Relaxed surfaces of Pt4Si (P4/nmm)

Miller indices refer to the conventional cell with roughly a = 4.0 Å, c = 9.9 Å. A slab's termination, or an adsorbate's site, needn't be the most stable one. Unless it was free, the lattice is the bulk crystal's, which may come from another functional.

A (001) slab (16 Pt and 4 Si atoms), relaxed in RPBE with the first 10 atoms held:
20
Lattice="5.6572 0 0 0 5.6572 0 0 0 24.223" pbc="T T F"
Si 4.243 0 10.107
Si 1.414 2.829 10.107
Pt 0 1.414 11.512
Pt 2.829 1.414 11.512
Pt 0 4.243 11.512
Pt 2.829 4.243 11.512
Pt 1.414 0 13.617
Pt 4.243 0 13.603
Pt 1.414 2.829 13.603
Pt 4.243 2.829 13.617
Si 1.414 0 7.445
Pt 2.861 1.447 8.604
Pt 5.625 1.447 8.604
Pt 2.861 4.211 8.604
Pt 5.625 4.211 8.604
Pt 0.055 1.359 15.661
Pt 2.773 1.359 15.661
Pt 0.055 4.298 15.661
Pt 2.773 4.298 15.661
Si 4.243 2.829 16.708

A (001) slab (16 Pt and 4 Si atoms), relaxed in RPBE with the first 13 atoms held:
20
Lattice="5.6572 0 0 0 5.6572 0 0 0 24.223" pbc="T T F"
Si 4.243 2.829 6.265
Pt 0.055 1.359 7.312
Pt 2.773 1.359 7.312
Pt 0.055 4.298 7.312
Pt 2.773 4.298 7.312
Pt 1.414 0 9.356
Pt 4.243 0 9.37
Pt 1.414 2.829 9.37
Pt 4.243 2.829 9.356
Pt 0 1.414 11.461
Pt 2.829 1.414 11.461
Pt 0 4.243 11.461
Pt 2.829 4.243 11.461
Si 4.243 0 12.945
Si 1.414 2.829 12.945
Pt 2.86 1.446 14.408
Pt 5.625 1.446 14.408
Pt 2.86 4.211 14.408
Pt 5.625 4.211 14.408
Si 1.414 0 15.575

A (001) slab with CO added as an adsorbate (1 C, 1 O, 16 Pt and 4 Si atoms), relaxed in RPBE with the first 15 atoms held:
22
Lattice="5.6572 0 0 0 5.6572 0 0 0 24.223" pbc="T T F"
Si 1.414 0 6.195
Pt 2.861 1.447 7.354
Pt 5.625 1.447 7.354
Pt 2.861 4.211 7.354
Pt 5.625 4.211 7.354
Si 4.243 0 8.857
Si 1.414 2.829 8.857
Pt 0 1.414 10.262
Pt 2.829 1.414 10.262
Pt 0 4.243 10.262
Pt 2.829 4.243 10.262
Pt 1.414 0 12.367
Pt 4.243 0 12.353
Pt 1.414 2.829 12.353
Pt 4.243 2.829 12.367
Pt 0.055 4.262 14.356
Pt 2.774 4.263 14.357
Pt 0.024 1.336 14.543
Pt 2.804 1.335 14.545
Si 4.243 2.925 15.527
C 1.413 1.055 15.99
O 1.415 0.902 17.159

A (001) slab with CO added as an adsorbate (1 C, 1 O, 16 Pt and 4 Si atoms), relaxed in RPBE with the first 15 atoms held:
22
Lattice="5.6572 0 0 0 5.6572 0 0 0 24.223" pbc="T T F"
Si 1.414 0 6.195
Pt 2.861 1.447 7.354
Pt 5.625 1.447 7.354
Pt 2.861 4.211 7.354
Pt 5.625 4.211 7.354
Si 4.243 0 8.857
Si 1.414 2.829 8.857
Pt 0 1.414 10.262
Pt 2.829 1.414 10.262
Pt 0 4.243 10.262
Pt 2.829 4.243 10.262
Pt 1.414 0 12.367
Pt 4.243 0 12.353
Pt 1.414 2.829 12.353
Pt 4.243 2.829 12.367
Pt 0.052 1.363 14.44
Pt 2.777 1.363 14.44
Pt 0.052 4.295 14.44
Pt 2.777 4.295 14.44
Si 4.243 2.829 15.508
C 1.414 0 15.672
O 1.414 0 16.869

A (001) slab with CO added as an adsorbate (1 C, 1 O, 16 Pt and 4 Si atoms), relaxed in RPBE with the first 15 atoms held:
22
Lattice="5.6572 0 0 0 5.6572 0 0 0 24.223" pbc="T T F"
Si 1.414 0 6.195
Pt 2.861 1.447 7.354
Pt 5.625 1.447 7.354
Pt 2.861 4.211 7.354
Pt 5.625 4.211 7.354
Si 4.243 0 8.857
Si 1.414 2.829 8.857
Pt 0 1.414 10.262
Pt 2.829 1.414 10.262
Pt 0 4.243 10.262
Pt 2.829 4.243 10.262
Pt 1.414 0 12.367
Pt 4.243 0 12.353
Pt 1.414 2.829 12.353
Pt 4.243 2.829 12.367
Pt 0.104 1.31 14.398
Pt 2.812 1.428 14.357
Pt 5.644 4.259 14.357
Pt 2.751 4.321 14.649
Si 4.344 2.727 15.518
C 2.135 4.937 16.302
O 1.876 5.196 17.401
